Relaxed structures: P4/nmm NdSF(001) on Fm-3m BaTe(100)

8 cells of NdSF(001) on 5 of BaTe(100), with [1-10] along [01-3]; the film is strained by −0.2% and −0.2% in the plane and +0.3% along its normal. The learned potential PET-MAD placed the film on the substrate, for up to three pairs of terminations. DFT then relaxed up to 6 Å on each side of the interface, with the rest of the substrate held and the rest of the film rigid, and the same atoms of each slab alone.

The interface (30 Ba, 48 F, 48 Nd, 48 S and 30 Te atoms), relaxed in r2SCAN+rVV10:
204
Lattice="4.9642 9.9285 0 -9.9285 4.9642 0 0 0 53.76" pbc="T T F"
Te -9.924 4.969 6.888
Te -4.959 4.969 6.888
Te 0.005 4.969 6.888
Te -4.959 9.933 6.888
Te 0.005 9.933 6.888
Ba -2.476 2.485 6.967
Ba -7.44 7.449 6.967
Ba -2.476 7.449 6.967
Ba 2.488 7.449 6.967
Ba -2.476 12.414 6.967
Te -2.478 2.489 10.389
Ba -9.922 4.97 10.368
Ba -4.958 4.97 10.368
Ba 0.006 4.97 10.368
Te -7.443 7.453 10.389
Te -2.478 7.453 10.389
Te 2.486 7.453 10.389
Ba -4.958 9.934 10.368
Ba 0.007 9.934 10.368
Te -2.478 12.417 10.389
Te 0 0 13.89
Ba -2.482 2.482 13.89
Te -4.964 4.964 13.89
Te 0 4.964 13.89
Ba -7.446 7.446 13.89
Ba -2.482 7.446 13.89
Ba 2.482 7.446 13.89
Te -4.964 9.928 13.89
Te 0 9.928 13.89
Ba -2.482 12.411 13.89
Ba 0 0 17.401
Te -2.482 2.482 17.401
Ba -4.964 4.964 17.401
Ba 0 4.964 17.401
Te -7.446 7.446 17.401
Te -2.482 7.446 17.401
Te 2.482 7.446 17.401
Ba -4.964 9.928 17.401
Ba 0 9.928 17.401
Te -2.482 12.411 17.401
Ba -2.474 2.484 20.876
Te -4.954 4.967 20.93
Ba -7.445 7.429 20.935
Ba 2.474 7.437 20.907
Te -4.959 9.91 20.869
Te -0.014 9.929 20.919
Ba -2.49 12.411 20.935
Te -4.965 14.878 20.941
Te 0.005 4.963 20.956
Ba -2.471 7.443 20.976
Te -2.452 2.534 24.277
Ba -5 9.903 24.321
Ba -4.915 4.967 24.427
Te -7.343 7.351 24.444
Te 2.428 7.395 24.375
Ba 4.926 9.864 24.429
Ba -0.025 10.004 24.391
Ba 0.064 4.945 24.477
Te -2.584 12.376 24.468
Te -2.453 7.559 24.647
S -4.974 9.52 27.519
S -7.437 4.558 27.64
S -3.79 5.611 27.582
S 0.041 6.907 27.609
S -1.083 10.647 27.576
S 1.135 3.333 27.663
S 3.835 8.339 27.664
S -2.453 1.964 27.849
Nd -2.458 8.177 28.293
Nd -6.228 6.998 28.45
Nd -3.665 11.971 28.441
Nd 2.499 5.769 28.521
Nd -4.944 3.233 28.635
Nd 0.026 0.794 28.721
Nd -1.244 4.486 28.666
Nd 1.29 9.448 28.658
F -4.338 7.61 30.023
F -3.071 10.074 30.03
F -5.582 5.13 30.139
F -8.016 6.412 30.144
F -1.889 6.38 30.087
F 1.91 7.579 30.127
F -0.606 8.804 30.11
F -6.799 8.865 30.075
F -5.54 11.331 30.084
F -1.851 12.537 30.097
F -0.59 2.66 30.224
F -3.113 3.895 30.185
F 0.644 5.146 30.171
F 3.135 10.047 30.229
F 0.608 11.299 30.194
F -4.276 13.794 30.167
Nd -4.927 9.462 31.639
Nd -2.471 2.015 31.741
Nd 1.281 3.279 31.727
Nd -7.414 4.5 31.71
Nd -3.719 5.767 31.692
Nd 0.007 6.986 31.7
Nd 3.765 8.199 31.725
Nd -1.244 10.679 31.691
S 0.021 0.776 32.561
S -4.943 3.258 32.561
S -1.22 4.499 32.561
S 2.503 5.74 32.561
S -6.184 6.981 32.561
S -2.461 8.223 32.561
S 1.262 9.464 32.561
S -3.702 11.946 32.561
S -2.461 2.017 34.613
S 1.262 3.258 34.613
S -7.425 4.499 34.613
S -3.702 5.74 34.613
S 0.021 6.981 34.613
S 3.744 8.222 34.613
S -4.943 9.463 34.613
S -1.22 10.704 34.613
Nd 0.02 0.776 35.47
Nd -4.944 3.258 35.47
Nd -1.221 4.499 35.47
Nd 2.502 5.74 35.47
Nd -6.186 6.981 35.47
Nd -2.462 8.222 35.47
Nd 1.261 9.463 35.47
Nd -3.703 11.945 35.47
F -0.6 2.638 37.048
F -3.082 3.878 37.047
F -5.564 5.12 37.048
F 0.641 5.119 37.047
F -8.047 6.36 37.047
F -1.841 6.361 37.048
F -4.324 7.601 37.047
F 1.882 7.602 37.048
F -6.805 8.843 37.048
F -0.6 8.842 37.047
F -3.082 10.084 37.048
F 3.123 10.083 37.047
F -5.565 11.324 37.047
F 0.641 11.325 37.048
F -1.841 12.565 37.047
F -4.323 13.807 37.048
Nd -2.461 2.017 38.623
Nd 1.262 3.258 38.623
Nd -7.425 4.499 38.623
Nd -3.702 5.74 38.623
Nd 0.021 6.981 38.623
Nd 3.744 8.223 38.623
Nd -4.943 9.464 38.623
Nd -1.22 10.705 38.623
S 0.021 0.776 39.481
S -4.943 3.258 39.481
S -1.22 4.499 39.481
S 2.503 5.74 39.481
S -6.184 6.981 39.481
S -2.461 8.223 39.481
S 1.262 9.464 39.481
S -3.702 11.946 39.481
S -2.461 2.017 41.533
S 1.262 3.258 41.533
S -7.425 4.499 41.533
S -3.702 5.74 41.533
S 0.021 6.981 41.533
S 3.744 8.222 41.533
S -4.943 9.463 41.533
S -1.22 10.704 41.533
Nd 0.019 0.773 42.434
Nd -4.946 3.256 42.434
Nd -1.222 4.497 42.434
Nd 2.501 5.738 42.434
Nd -6.187 6.979 42.434
Nd -2.463 8.22 42.434
Nd 1.26 9.461 42.434
Nd -3.704 11.943 42.434
F -0.597 2.635 44.078
F -3.079 3.875 44.078
F -5.561 5.117 44.078
F 0.645 5.116 44.078
F -8.043 6.357 44.078
F -1.838 6.358 44.078
F -4.319 7.598 44.078
F 1.885 7.599 44.078
F -6.802 8.84 44.078
F -0.596 8.839 44.078
F -3.079 10.081 44.078
F 3.127 10.08 44.078
F -5.561 11.321 44.078
F 0.644 11.322 44.078
F -1.837 12.562 44.078
F -4.32 13.804 44.078
Nd -2.462 2.013 45.739
Nd 1.261 3.254 45.739
Nd -7.426 4.495 45.739
Nd -3.703 5.736 45.739
Nd 0.02 6.977 45.739
Nd 3.744 8.218 45.739
Nd -4.944 9.459 45.739
Nd -1.221 10.7 45.739
S 0.022 0.776 46.696
S -4.942 3.258 46.696
S -1.219 4.499 46.696
S 2.504 5.74 46.696
S -6.183 6.981 46.696
S -2.46 8.222 46.696
S 1.263 9.463 46.696
S -3.701 11.945 46.696

The strained slab of P4/nmm NdSF(001) alone (48 F, 48 Nd and 48 S atoms), relaxed in r2SCAN+rVV10:
144
Lattice="4.9642 9.9285 0 -9.9285 4.9642 0 0 0 33.6" pbc="T T F"
S -2.461 2.023 7.36
S 1.262 3.264 7.36
S -7.425 4.505 7.36
S -3.702 5.746 7.36
S 0.021 6.987 7.36
S 3.744 8.228 7.359
S -4.943 9.469 7.36
S -1.22 10.71 7.36
Nd 0.021 0.781 8.303
Nd -4.943 3.263 8.303
Nd -1.22 4.504 8.303
Nd 2.503 5.745 8.303
Nd -6.184 6.987 8.303
Nd -2.461 8.227 8.303
Nd 1.262 9.469 8.303
Nd -3.702 11.951 8.303
F -0.6 2.643 9.882
F -3.081 3.883 9.882
F -5.564 5.125 9.882
F 0.642 5.124 9.882
F -8.045 6.365 9.882
F -1.841 6.366 9.882
F -4.322 7.606 9.882
F 1.883 7.607 9.882
F -6.805 8.848 9.882
F -0.599 8.847 9.882
F -3.082 10.089 9.882
F 3.124 10.088 9.882
F -5.563 11.329 9.882
F 0.642 11.33 9.882
F -1.84 12.57 9.882
F -4.323 13.812 9.882
Nd -2.461 2.021 11.455
Nd 1.262 3.262 11.455
Nd -7.425 4.503 11.455
Nd -3.702 5.744 11.455
Nd 0.021 6.985 11.455
Nd 3.744 8.226 11.455
Nd -4.943 9.467 11.455
Nd -1.22 10.708 11.455
S 0.021 0.78 12.316
S -4.943 3.262 12.316
S -1.22 4.503 12.316
S 2.503 5.744 12.316
S -6.184 6.985 12.316
S -2.461 8.226 12.316
S 1.262 9.467 12.316
S -3.702 11.949 12.316
S -2.461 2.02 14.367
S 1.262 3.261 14.367
S -7.425 4.503 14.367
S -3.702 5.744 14.367
S 0.021 6.985 14.367
S 3.744 8.226 14.367
S -4.943 9.467 14.367
S -1.22 10.708 14.367
Nd 0.019 0.779 15.225
Nd -4.945 3.261 15.225
Nd -1.222 4.502 15.225
Nd 2.502 5.743 15.225
Nd -6.186 6.984 15.225
Nd -2.463 8.226 15.225
Nd 1.261 9.467 15.225
Nd -3.704 11.949 15.225
F -0.6 2.642 16.802
F -3.083 3.881 16.801
F -5.564 5.124 16.802
F 0.64 5.122 16.801
F -8.047 6.364 16.801
F -1.841 6.365 16.802
F -4.324 7.605 16.801
F 1.882 7.606 16.802
F -6.806 8.847 16.802
F -0.601 8.846 16.801
F -3.082 10.088 16.802
F 3.123 10.087 16.801
F -5.565 11.328 16.801
F 0.641 11.329 16.802
F -1.842 12.569 16.801
F -4.323 13.811 16.802
Nd -2.461 2.021 18.378
Nd 1.262 3.262 18.378
Nd -7.426 4.503 18.378
Nd -3.702 5.744 18.378
Nd 0.021 6.985 18.378
Nd 3.744 8.226 18.378
Nd -4.944 9.467 18.378
Nd -1.22 10.708 18.378
S 0.021 0.78 19.235
S -4.943 3.262 19.235
S -1.22 4.503 19.235
S 2.503 5.744 19.235
S -6.184 6.985 19.235
S -2.461 8.226 19.235
S 1.262 9.467 19.235
S -3.702 11.949 19.235
S -2.461 2.02 21.287
S 1.262 3.261 21.287
S -7.425 4.503 21.287
S -3.702 5.744 21.287
S 0.021 6.985 21.287
S 3.744 8.226 21.287
S -4.943 9.467 21.287
S -1.22 10.708 21.287
Nd 0.019 0.777 22.188
Nd -4.946 3.259 22.188
Nd -1.223 4.5 22.188
Nd 2.501 5.741 22.188
Nd -6.187 6.982 22.188
Nd -2.464 8.223 22.188
Nd 1.26 9.464 22.188
Nd -3.705 11.947 22.188
F -0.597 2.638 23.833
F -3.079 3.878 23.833
F -5.562 5.12 23.833
F 0.644 5.12 23.833
F -8.043 6.361 23.833
F -1.838 6.361 23.833
F -4.32 7.602 23.833
F 1.885 7.602 23.833
F -6.803 8.844 23.833
F -0.597 8.843 23.833
F -3.079 10.085 23.833
F 3.127 10.084 23.833
F -5.561 11.325 23.833
F 0.644 11.326 23.833
F -1.838 12.566 23.833
F -4.321 13.808 23.833
Nd -2.462 2.017 25.494
Nd 1.261 3.258 25.494
Nd -7.426 4.499 25.494
Nd -3.703 5.74 25.494
Nd 0.02 6.981 25.494
Nd 3.743 8.222 25.494
Nd -4.944 9.463 25.494
Nd -1.221 10.704 25.494
S 0.022 0.779 26.451
S -4.943 3.261 26.451
S -1.219 4.502 26.451
S 2.504 5.743 26.451
S -6.184 6.985 26.451
S -2.46 8.226 26.451
S 1.263 9.467 26.451
S -3.701 11.949 26.451
